Relaxed structures from a DFT study of the reaction MoOCl4* → MoCl4* + O* on Mo(110) precovered with 10.7 O per nm²

They can include metastable forms and reference structures, such as a clean host or a free molecule. Learned potentials proposed many of the starting structures, and made any amorphous part.

A slab (Mo64O12), relaxed in rev-vdW-DF2 with the first 32 atoms held:
76
Lattice="10.9074 0 0 -3.6358 10.2836 0 0 0 25" pbc="T T F"
Mo 0 0 6
Mo 2.727 0 6
Mo 5.454 0 6
Mo 8.181 0 6
Mo -0.909 2.571 6
Mo 1.818 2.571 6
Mo 4.545 2.571 6
Mo 7.272 2.571 6
Mo -1.818 5.142 6
Mo 0.909 5.142 6
Mo 3.636 5.142 6
Mo 6.363 5.142 6
Mo -2.727 7.713 6
Mo 0 7.713 6
Mo 2.727 7.713 6
Mo 5.454 7.713 6
Mo 0.909 1.285 8.226
Mo 3.636 1.285 8.226
Mo 6.363 1.285 8.226
Mo 9.089 1.285 8.226
Mo 0 3.856 8.226
Mo 2.727 3.856 8.226
Mo 5.454 3.856 8.226
Mo 8.181 3.856 8.226
Mo -0.909 6.427 8.226
Mo 1.818 6.427 8.226
Mo 4.545 6.427 8.226
Mo 7.272 6.427 8.226
Mo -1.818 8.998 8.226
Mo 0.909 8.998 8.226
Mo 3.636 8.998 8.226
Mo 6.363 8.998 8.226
Mo 1.849 2.549 10.434
Mo 4.56 2.546 10.442
Mo -0.88 10.277 10.442
Mo 1.854 10.258 10.428
Mo -0.87 2.544 10.486
Mo 7.288 2.543 10.485
Mo -1.783 5.117 10.496
Mo 0.947 5.114 10.486
Mo 3.646 5.125 10.469
Mo 6.377 5.129 10.482
Mo -2.71 7.703 10.482
Mo 0.032 7.707 10.484
Mo 2.746 7.702 10.477
Mo 5.46 7.708 10.483
Mo -3.616 10.28 10.469
Mo 4.561 10.269 10.477
Mo 3.686 1.25 12.55
Mo 1.029 1.16 12.663
Mo 9.179 1.21 12.727
Mo 6.386 1.314 12.684
Mo 0.186 3.725 12.723
Mo 2.885 3.785 12.663
Mo 8.327 3.807 12.723
Mo 5.574 3.873 12.652
Mo -0.813 6.306 12.723
Mo 1.918 6.367 12.727
Mo 4.632 6.42 12.725
Mo 7.366 6.361 12.745
Mo -1.794 8.88 12.652
Mo 6.398 8.919 12.725
Mo 0.89 8.966 12.683
Mo 3.617 9.011 12.759
O 10.58 0.311 13.871
O 7.68 0.385 13.886
O 6.831 2.928 13.862
O 9.675 2.856 13.882
O 3.233 5.347 13.871
O 0.532 5.352 13.882
O 8.686 5.427 13.927
O 5.938 5.454 13.896
O -0.484 8.01 13.862
O 7.745 8.009 13.896
O 2.197 8.056 13.886
O 4.969 8.056 13.919
